Relaxed structures from a DFT study of Ga on Ge's site at the 30° Shockley partial in Ge (Fd-3m)

They can include metastable forms and reference structures, such as a clean host or a free molecule. Learned potentials proposed many of the starting structures, and made any amorphous part.

The defect in the dipole's cell (GaGe575, charge -1), relaxed in r2SCAN:
576
Lattice="21.4749 -19.7064 0.976 20.3655 19.7064 -0.8394 0 0 16.0607" pbc="T T T"
Ge 12.514 9.425 -0.337
Ge 28.771 10.253 -0.282
Ge 17.226 6.144 -0.163
Ge 26.497 6.959 -0.191
Ge 26.473 9.409 -0.199
Ge 14.855 10.235 -0.214
Ge 14.88 12.704 -0.191
Ge 21.944 2.859 -0.053
Ge 17.28 3.686 -0.094
Ge 24.248 3.683 -0.081
Ge 24.191 6.137 -0.136
Ge 19.548 6.958 -0.134
Ge 19.527 9.416 -0.149
Ge 21.847 10.233 -0.146
Ge 21.853 12.692 -0.116
Ge 17.221 13.517 -0.124
Ge 24.169 13.513 -0.144
Ge 24.206 15.97 -0.077
Ge 17.282 15.979 -0.047
Ge 19.623 16.808 -0.022
Ge 19.747 -0.417 0.086
Ge 15.199 0.405 0.072
Ge 22.045 0.403 0.063
Ge 12.935 -0.43 0.152
Ge 12.97 -2.901 0.286
Ge 26.888 -2.864 0.266
Ge 29.327 -6.948 0.425
Ge 10.747 -6.303 0.459
Ge 31.662 -6.087 0.528
Ge 10.741 -3.897 0.458
Ge 31.658 -3.592 0.457
Ge 8.409 -7.023 0.583
Ge 6.142 -2.894 0.701
Ge 34.033 -2.829 0.871
Ge 6.205 -0.409 0.877
Ge 3.949 0.429 0.975
Ge 41.303 -0.426 1.113
Ge 39.022 0.415 1.172
Ge 4.233 2.888 1.202
Ge 34.265 -0.377 1.329
Ge 6.602 3.689 1.281
Ge 6.648 6.156 1.368
Ge 34.562 3.76 1.487
Ge 34.581 6.2 1.534
Ge 8.997 6.942 1.58
Ge 11.347 10.272 1.642
Ge 32.251 3.005 1.707
Ge 13.712 6.137 1.747
Ge 29.954 7.019 1.675
Ge 29.94 9.455 1.698
Ge 9.601 -0.653 1.792
Ge 11.435 2.811 1.753
Ge 13.755 3.671 1.832
Ge 27.666 6.153 1.807
Ge 16.042 6.958 1.829
Ge 16.03 9.422 1.807
Ge 25.315 10.226 1.818
Ge 25.314 12.676 1.844
Ge 18.459 2.862 1.938
Ge 25.419 2.865 1.929
Ge 20.772 3.679 1.943
Ge 27.714 3.698 1.857
Ge 20.714 6.136 1.883
Ge 23.028 6.953 1.872
Ge 23.003 9.408 1.859
Ge 18.36 10.236 1.855
Ge 18.375 12.698 1.886
Ge 20.702 13.517 1.903
Ge 30.084 -0.39 2.015
Ge 25.545 0.408 2.023
Ge 20.755 15.976 1.977
Ge 23.078 16.807 1.957
Ge 16.286 -0.42 2.134
Ge 23.248 -0.417 2.064
Ge 11.749 0.384 2.133
Ge 18.585 0.407 2.091
Ge 18.764 -16.817 2.189
Ge 21.086 -15.986 2.17
Ge 21.137 -13.528 2.246
Ge 21.067 -3.691 2.21
Ge 16.421 -2.876 2.225
Ge 23.379 -2.872 2.215
Ge 16.522 -12.691 2.303
Ge 23.463 -12.708 2.263
Ge 16.523 -10.24 2.331
Ge 23.48 -10.246 2.295
Ge 18.834 -9.421 2.291
Ge 25.809 -9.431 2.344
Ge 18.812 -6.966 2.279
Ge 25.798 -6.967 2.323
Ge 14.172 -6.166 2.346
Ge 21.124 -6.147 2.268
Ge 14.128 -3.712 2.291
Ge 28.085 -3.677 2.32
Ge 32.238 0.646 2.345
Ge 28.127 -6.143 2.405
Ge 9.582 -3.01 2.432
Ge 30.407 -2.817 2.397
Ge 30.493 -10.277 2.511
Ge 11.895 -9.46 2.456
Ge 11.881 -7.022 2.48
Ge 32.842 -6.948 2.571
Ge 7.255 -6.216 2.61
Ge 7.277 -3.778 2.654
Ge 35.192 -6.161 2.78
Ge 7.58 0.376 2.801
Ge 35.234 -3.693 2.861
Ge 37.606 -2.895 2.943
Ge 2.837 -0.426 2.978
Ge 0.555 0.416 3.038
Ge 37.895 -0.436 3.168
Ge 35.635 0.397 3.261
Ge 7.802 2.825 3.271
Ge 35.695 2.883 3.444
Ge 10.176 6.082 3.625
Ge 33.428 7.007 3.564
Ge 10.173 3.585 3.686
Ge 31.101 3.884 3.69
Ge 31.089 6.291 3.691
Ge 12.512 6.94 3.726
Ge 12.515 9.425 3.68
Ge 28.786 10.242 3.735
Ge 26.506 6.966 3.823
Ge 26.478 9.417 3.816
Ge 14.853 10.242 3.802
Ge 14.872 12.715 3.829
Ge 14.95 2.854 3.884
Ge 28.869 2.89 3.866
Ge 17.273 3.678 3.924
Ge 24.254 3.682 3.933
Ge 17.219 6.138 3.854
Ge 24.2 6.138 3.878
Ge 19.542 6.955 3.882
Ge 19.526 9.414 3.865
Ge 21.846 10.234 3.869
Ge 21.86 12.693 3.897
Ge 17.214 13.519 3.897
Ge 24.179 13.514 3.869
Ge 24.227 15.973 3.934
Ge 28.908 0.418 4.002
Ge 21.951 2.862 3.961
Ge 17.266 15.981 3.978
Ge 19.606 16.808 3.999
Ge 19.791 -0.414 4.09
Ge 26.64 -0.412 4.082
Ge 15.073 0.402 4.122
Ge 22.088 0.406 4.067
Ge 22.22 -16.817 4.17
Ge 17.633 -15.983 4.223
Ge 24.56 -15.986 4.194
Ge 17.593 -3.697 4.233
Ge 24.561 -3.694 4.247
Ge 19.895 -2.87 4.205
Ge 12.766 -0.456 4.232
Ge 17.668 -13.526 4.291
Ge 24.619 -13.525 4.274
Ge 19.984 -12.704 4.264
Ge 26.959 -12.713 4.341
Ge 19.992 -10.245 4.295
Ge 15.365 -9.424 4.348
Ge 22.312 -9.426 4.299
Ge 15.344 -6.974 4.341
Ge 22.292 -6.968 4.286
Ge 17.649 -6.151 4.288
Ge 24.614 -6.153 4.315
Ge 12.971 -2.903 4.308
Ge 26.876 -2.861 4.287
Ge 13.066 -10.268 4.43
Ge 26.986 -10.243 4.366
Ge 29.335 -6.945 4.44
Ge 29.325 -9.429 4.489
Ge 10.699 -6.173 4.484
Ge 31.674 -6.09 4.539
Ge 10.683 -3.71 4.491
Ge 31.685 -3.596 4.475
Ge 8.405 -7.019 4.602
Ge 6.186 -2.924 4.707
Ge 6.404 -0.457 4.823
Ge 34.077 -2.853 4.873
Ge 4.103 0.409 4.94
Ge 32.311 0.638 4.917
Ge 34.452 -0.42 5.248
Ge 41.231 -0.425 5.168
Ge 38.945 0.413 5.24
Ge 4.256 2.878 5.206
Ge 6.617 3.681 5.277
Ge 6.657 6.151 5.373
Ge 34.585 3.772 5.477
Ge 34.589 6.209 5.547
Ge 32.288 2.99 5.6
Ge 9.003 6.942 5.59
Ge 29.953 7.018 5.739
Ge 29.94 9.454 5.737
Ge 11.346 10.275 5.657
Ge 11.404 2.793 5.783
Ge 13.701 6.125 5.767
Ge 27.661 6.155 5.828
Ge 16.035 6.95 5.844
Ge 16.027 9.416 5.819
Ge 25.313 10.223 5.835
Ge 30.267 -0.361 5.933
Ge 13.738 3.653 5.853
Ge 27.707 3.701 5.873
Ge 20.716 6.137 5.896
Ge 23.029 6.953 5.884
Ge 23.002 9.407 5.872
Ge 18.359 10.231 5.869
Ge 18.38 12.693 5.898
Ge 25.308 12.673 5.866
Ge 20.707 13.516 5.913
Ge 18.464 2.862 5.951
Ge 25.414 2.867 5.952
Ge 20.775 3.681 5.956
Ge 20.762 15.976 5.984
Ge 23.088 16.808 5.961
Ge 16.323 -0.422 6.099
Ge 23.222 -0.418 6.109
Ge 18.612 0.408 6.074
Ge 25.512 0.411 6.085
Ge 18.752 -16.819 6.215
Ge 21.077 -15.986 6.193
Ge 21.065 -3.691 6.227
Ge 16.425 -2.878 6.232
Ge 23.376 -2.872 6.233
Ge 21.132 -13.526 6.265
Ge 16.529 -12.687 6.314
Ge 23.458 -12.702 6.282
Ge 16.525 -10.237 6.346
Ge 23.481 -10.24 6.312
Ge 18.835 -9.42 6.309
Ge 18.81 -6.966 6.299
Ge 25.807 -6.957 6.338
Ge 21.122 -6.147 6.287
Ge 14.134 -3.715 6.312
Ge 28.105 -3.657 6.332
Ge 11.574 0.357 6.256
Ge 11.896 -9.466 6.443
Ge 25.812 -9.423 6.361
Ge 11.885 -7.029 6.442
Ge 14.177 -6.169 6.354
Ge 28.14 -6.129 6.417
Ge 30.44 -2.798 6.403
Ge 30.494 -10.278 6.526
Ge 32.837 -6.945 6.594
Ge 7.246 -6.22 6.633
Ge 9.549 -2.998 6.582
Ge 7.254 -3.785 6.704
Ge 35.183 -6.156 6.807
Ge 35.223 -3.686 6.903
Ge 2.903 -0.423 6.932
Ge 7.393 0.414 6.926
Ge 37.586 -2.886 6.972
Ge 0.617 0.416 7.005
Ge 37.747 -0.416 7.233
Ge 9.53 -0.646 7.258
Ge 7.765 2.848 7.305
Ge 35.445 0.442 7.352
Ge 35.652 2.91 7.474
Ge 10.167 6.087 7.644
Ge 33.431 7.007 7.581
Ge 10.154 3.592 7.708
Ge 31.162 3.7 7.697
Ge 31.136 6.161 7.695
Ge 12.506 6.941 7.743
Ge 12.514 9.425 7.694
Ge 28.771 10.255 7.749
Ge 26.496 6.959 7.842
Ge 26.472 9.409 7.832
Ge 14.855 10.235 7.814
Ge 14.88 12.704 7.838
Ge 14.965 2.854 7.896
Ge 28.872 2.89 7.876
Ge 17.28 3.686 7.937
Ge 17.225 6.145 7.868
Ge 24.19 6.138 7.895
Ge 19.548 6.958 7.897
Ge 19.526 9.416 7.881
Ge 21.846 10.233 7.885
Ge 21.853 12.692 7.915
Ge 17.22 13.517 7.905
Ge 24.168 13.513 7.887
Ge 29.074 0.442 7.963
Ge 21.944 2.859 7.978
Ge 24.248 3.683 7.952
Ge 17.28 15.979 7.984
Ge 24.205 15.971 7.954
Ge 19.621 16.808 8.007
Ge 19.745 -0.417 8.117
Ge 26.764 -0.407 8.061
Ge 15.199 0.405 8.103
Ge 22.043 0.403 8.095
Ge 22.234 -16.817 8.178
Ge 17.611 -15.987 8.245
Ge 24.572 -15.989 8.198
Ge 17.585 -3.694 8.25
Ge 19.888 -2.872 8.222
Ge 12.934 -0.43 8.184
Ge 17.658 -13.527 8.31
Ge 24.625 -13.527 8.282
Ge 19.977 -12.705 8.282
Ge 19.993 -10.246 8.311
Ge 22.313 -9.425 8.316
Ge 22.299 -6.965 8.3
Ge 17.638 -6.15 8.305
Ge 24.622 -6.147 8.329
Ge 24.57 -3.686 8.259
Ge 12.97 -2.901 8.317
Ge 26.893 -2.86 8.302
Ge 26.966 -12.721 8.35
Ge 13.049 -10.252 8.447
Ge 26.988 -10.248 8.379
Ge 15.359 -9.431 8.365
Ge 15.333 -6.98 8.359
Ge 29.324 -9.429 8.503
Ge 29.33 -6.944 8.458
Ge 10.747 -6.303 8.489
Ge 10.741 -3.896 8.489
Ge 31.67 -3.587 8.503
Ge 8.409 -7.021 8.613
Ge 31.664 -6.083 8.559
Ge 6.141 -2.894 8.732
Ge 34.043 -2.823 8.907
Ge 6.204 -0.408 8.908
Ge 3.948 0.429 9.006
Ge 41.298 -0.425 9.137
Ge 39.015 0.415 9.198
Ge 4.232 2.888 9.233
Ge 6.602 3.689 9.312
Ge 34.252 -0.372 9.364
Ge 6.648 6.156 9.399
Ge 34.554 3.757 9.528
Ge 34.581 6.197 9.57
Ge 8.997 6.943 9.61
Ge 32.253 2.974 9.748
Ge 29.958 7.012 9.702
Ge 29.942 9.449 9.723
Ge 11.346 10.275 9.672
Ge 9.6 -0.653 9.824
Ge 11.435 2.811 9.784
Ge 13.712 6.138 9.778
Ge 27.669 6.148 9.836
Ge 16.029 9.423 9.838
Ge 25.315 10.226 9.849
Ge 13.755 3.672 9.862
Ge 27.721 3.693 9.899
Ge 20.715 6.136 9.914
Ge 16.041 6.959 9.859
Ge 23.028 6.953 9.903
Ge 23.003 9.408 9.889
Ge 18.359 10.237 9.885
Ge 18.374 12.699 9.917
Ge 25.314 12.676 9.874
Ge 20.701 13.518 9.933
Ge 18.46 2.862 9.969
Ge 25.424 2.864 9.959
Ge 20.773 3.679 9.974
Ge 20.753 15.977 10.007
Ge 23.076 16.807 9.987
Ge 23.254 -0.417 10.091
Ge 30.115 -0.374 10.054
Ge 18.586 0.407 10.122
Ge 25.554 0.408 10.053
Ge 18.76 -16.817 10.224
Ge 21.083 -15.987 10.201
Ge 21.069 -3.69 10.239
Ge 23.381 -2.871 10.245
Ge 16.287 -0.42 10.164
Ge 11.749 0.384 10.164
Ge 21.136 -13.528 10.277
Ge 16.521 -12.692 10.336
Ge 23.462 -12.708 10.293
Ge 23.48 -10.246 10.326
Ge 18.834 -9.421 10.322
Ge 18.812 -6.966 10.309
Ge 21.125 -6.147 10.298
Ge 14.129 -3.712 10.322
Ge 16.421 -2.876 10.255
Ge 16.523 -10.241 10.362
Ge 25.809 -9.43 10.374
Ge 25.801 -6.965 10.354
Ge 14.172 -6.166 10.376
Ge 28.129 -6.139 10.437
Ge 28.093 -3.672 10.354
Ge 30.412 -2.805 10.437
Ge 32.266 0.636 10.437
Ge 30.493 -10.277 10.542
Ge 11.895 -9.462 10.486
Ge 11.881 -7.023 10.509
Ge 9.582 -3.01 10.463
Ge 32.84 -6.944 10.605
Ge 7.255 -6.217 10.641
Ge 7.277 -3.778 10.685
Ge 35.193 -6.163 10.809
Ge 7.579 0.376 10.832
Ge 35.237 -3.699 10.895
Ge 37.606 -2.893 10.975
Ge 2.832 -0.426 11.007
Ge 0.548 0.415 11.067
Ge 37.894 -0.434 11.195
Ge 35.635 0.385 11.301
Ge 7.801 2.825 11.301
Ge 35.684 2.875 11.487
Ge 33.426 7.007 11.598
Ge 10.172 3.586 11.716
Ge 31.116 3.877 11.736
Ge 10.176 6.083 11.655
Ge 31.09 6.281 11.717
Ge 12.514 9.426 11.71
Ge 12.511 6.941 11.757
Ge 26.479 9.415 11.845
Ge 14.852 10.243 11.833
Ge 28.789 10.236 11.763
Ge 14.95 2.854 11.915
Ge 28.885 2.878 11.901
Ge 17.219 6.139 11.885
Ge 24.203 6.137 11.907
Ge 19.542 6.955 11.912
Ge 26.509 6.964 11.853
Ge 19.525 9.415 11.895
Ge 21.846 10.234 11.899
Ge 14.871 12.715 11.86
Ge 21.859 12.693 11.928
Ge 17.213 13.52 11.928
Ge 24.179 13.514 11.899
Ge 21.954 2.861 11.991
Ge 17.273 3.679 11.954
Ge 24.258 3.68 11.964
Ge 17.265 15.982 12.009
Ge 24.226 15.973 11.963
Ge 19.604 16.808 12.03
Ge 19.796 -0.414 12.119
Ge 26.655 -0.409 12.108
Ge 22.094 0.406 12.096
Ge 28.929 0.404 12.058
Ge 22.218 -16.818 12.2
Ge 24.558 -15.987 12.224
Ge 19.897 -2.87 12.235
Ge 15.074 0.402 12.152
Ge 17.62 -15.986 12.256
Ge 17.667 -13.528 12.323
Ge 24.618 -13.526 12.304
Ge 19.982 -12.705 12.294
Ge 19.991 -10.245 12.326
Ge 22.311 -9.427 12.329
Ge 22.292 -6.968 12.315
Ge 24.613 -6.154 12.345
Ge 17.65 -6.15 12.318
Ge 17.595 -3.696 12.262
Ge 24.564 -3.694 12.276
Ge 12.971 -2.904 12.338
Ge 26.877 -2.86 12.32
Ge 12.767 -0.456 12.262
Ge 26.958 -12.714 12.371
Ge 26.985 -10.244 12.397
Ge 15.365 -9.423 12.379
Ge 15.345 -6.974 12.371
Ge 13.067 -10.269 12.46
Ge 29.324 -9.428 12.519
Ge 29.335 -6.945 12.472
Ge 10.7 -6.174 12.514
Ge 10.683 -3.711 12.521
Ge 31.692 -3.583 12.517
Ge 8.406 -7.023 12.63
Ge 31.671 -6.079 12.571
Ge 6.185 -2.925 12.737
Ge 34.094 -2.847 12.903
Ge 6.401 -0.458 12.853
Ge 4.099 0.408 12.97
Ga 32.318 0.623 12.996
Ge 41.228 -0.425 13.2
Ge 4.254 2.878 13.235
Ge 34.44 -0.424 13.276
Ge 38.942 0.411 13.272
Ge 6.615 3.68 13.306
Ge 6.657 6.15 13.402
Ge 34.56 3.781 13.509
Ge 32.283 2.959 13.646
Ge 34.595 6.212 13.578
Ge 9.002 6.941 13.62
Ge 11.345 10.276 13.687
Ge 11.404 2.793 13.813
Ge 13.701 6.125 13.797
Ge 29.956 7.015 13.766
Ge 29.942 9.45 13.767
Ge 13.737 3.653 13.883
Ge 27.713 3.698 13.899
Ge 20.717 6.137 13.926
Ge 27.664 6.152 13.858
Ge 16.034 6.951 13.875
Ge 23.031 6.952 13.913
Ge 16.027 9.417 13.85
Ge 23.003 9.406 13.902
Ge 18.359 10.231 13.9
Ge 25.314 10.222 13.864
Ge 18.379 12.693 13.928
Ge 25.308 12.672 13.895
Ge 20.706 13.516 13.944
Ge 30.3 -0.356 13.999
Ge 18.465 2.863 13.981
Ge 25.419 2.865 13.982
Ge 20.776 3.68 13.986
Ge 20.761 15.976 14.014
Ge 23.087 16.808 13.992
Ge 16.325 -0.421 14.129
Ge 23.228 -0.417 14.139
Ge 18.615 0.408 14.103
Ge 25.519 0.409 14.111
Ge 18.749 -16.82 14.245
Ge 21.074 -15.987 14.223
Ge 21.13 -13.528 14.295
Ge 16.53 -12.68 14.344
Ge 23.456 -12.705 14.312
Ge 23.478 -10.244 14.342
Ge 18.837 -9.417 14.339
Ge 18.812 -6.963 14.329
Ge 21.124 -6.146 14.317
Ge 14.135 -3.715 14.342
Ge 21.067 -3.69 14.257
Ge 16.426 -2.877 14.261
Ge 23.377 -2.872 14.262
Ge 11.574 0.357 14.286
Ge 16.528 -10.233 14.376
Ge 25.807 -9.429 14.392
Ge 25.801 -6.966 14.368
Ge 14.178 -6.169 14.384
Ge 28.13 -6.14 14.446
Ge 28.1 -3.674 14.362
Ge 30.416 -2.792 14.434
Ge 11.896 -9.467 14.472
Ge 11.886 -7.03 14.472
Ge 30.493 -10.279 14.555
Ge 32.835 -6.944 14.621
Ge 9.549 -2.999 14.612
Ge 7.247 -6.223 14.662
Ge 7.254 -3.787 14.733
Ge 35.182 -6.157 14.841
Ge 35.224 -3.688 14.93
Ge 37.586 -2.885 15.004
Ge 2.901 -0.424 14.964
Ge 0.616 0.416 15.037
Ge 7.393 0.414 14.956
Ge 9.529 -0.647 15.287
Ge 37.755 -0.416 15.275
Ge 7.764 2.847 15.335
Ge 35.455 0.434 15.361
Ge 35.65 2.906 15.49
Ge 33.429 7.01 15.608
Ge 10.154 3.592 15.738
Ge 31.158 3.717 15.708
Ge 10.167 6.086 15.674
Ge 31.132 6.171 15.736
Ge 12.505 6.941 15.773
Ge 14.965 2.854 15.926
Ge 28.876 2.888 15.905
Ge 29.058 0.434 15.975
Ge 26.756 -0.409 16.1
Ge 22.234 -16.817 16.207
Ge 24.572 -15.989 16.228
Ge 17.607 -15.988 16.274
Ge 17.658 -13.528 16.338
Ge 24.625 -13.528 16.312
Ge 19.976 -12.706 16.312
Ge 19.992 -10.246 16.341
Ge 22.312 -9.426 16.346
Ge 22.297 -6.966 16.331
Ge 17.639 -6.149 16.335
Ge 17.586 -3.693 16.28
Ge 24.567 -3.689 16.29
Ge 19.889 -2.872 16.252
Ge 26.965 -12.722 16.381
Ge 26.986 -10.25 16.409
Ge 15.359 -9.429 16.395
Ge 15.334 -6.979 16.39
Ge 24.619 -6.149 16.358
Ge 13.05 -10.249 16.478
Ge 29.323 -9.432 16.533
